Crystal record: Na3Li3ZnNi2O6 (P31m)

This crystal was built from NaLiZnO2 (P3m1; itself a constructed crystal) by replacing 66.7% of the Zn by Ni in an ordered pattern.

We optimised the atoms and lattice with plane-wave r2SCAN in VASP, keeping the symmetry. For comparison we relaxed it with PBEsol (VASP) and the machine-learned potential MACE-MPA-0.

Computing times, on virtual CPUs of a shared Intel Xeon server
Method | k-points | One run
r2SCAN (VASP) | 7×7×6 | not given
PBEsol (VASP) | 7×7×6 | not given
TASK (VASP) | 7×7×6 | not given
HSE06 (VASP) | 4×4×3 | not given
MACE-MPA-0 | n/a | under 1 s on 1 CPU
PBEsol+DMFT (w2dynamics) | 6×8×8 | 10 min on 8 CPUs
One run is the wall time to compute the 15-atom cell from scratch, at fixed geometry with those k-points, plus any analysis of its bands, orbitals and charges, which differs between methods. DMFT's k-points and times are for primitive cells, which can have fewer atoms, and one run covers its bands and all the iterations of its loop.

Bulk Na3Li3ZnNi2O6 was computed with parallel spins. At its relaxed geometry under PBEsol, one antiparallel start ends about 185 meV per magnetic atom higher, and no other order was tried.

The crystal is trigonal (P31m). Its primitive cell in POSCAR format:
Na3Li3ZnNi2O6
1.0
0 2.8369 4.9137
0 2.8369 -4.9137
-5.6722 0 0
Li O Na Ni Zn
3 6 3 2 1
Direct
0 0.6693 0.6811
0.336 0.3333 0.6811
0.664 0.9974 0.6811
0 0.6676 0.2914
0.3343 0.3333 0.2914
0.6657 0.9991 0.2914
0.3333 0 0.7386
0.6667 0.6667 0.7386
0 0.3333 0.747
0 0.0022 0.9976
0.3311 0.6644 0.9976
0.6689 0.3333 0.9976
0.3333 0 0.3946
0.6667 0.6667 0.3946
0 0.3333 0.4041

At 0 K, MACE-MPA-0 finds no imaginary vibration at the zone centre. Its r2SCAN energy of mixing from NaLiZnO2 and NaLiNiO2 in the P3m1 structure is +13 meV/atom.

Property | Method and value
Formation energy (eV/atom) | r2SCAN gives −1.532, PBEsol gives −1.325
Spin moment per atom (μB) | r2SCAN gives 0.27, PBEsol gives 0.27
Volume per atom (Å³) | r2SCAN gives 10.54, PBEsol gives 10.56, MACE-MPA-0 gives 11.19
Bulk modulus (GPa) | MACE-MPA-0 gives 68

It has no band gap in r2SCAN, and the states at the Fermi level are mainly Ni d. Dynamical mean-field theory (PBEsol+DMFT in w2dynamics; U = 8.9 eV and J = 0.93 eV on Ni d; a static U of 8 eV on O p) describes the paramagnet at 600 K. Such results depend on U and J, and a gap is typically 0.6 eV off. The paramagnet is an insulator, whose gap is set by a wide band with few states. It has a gap of about 3.4 eV and unscreened d moments of up to 1.9 μB.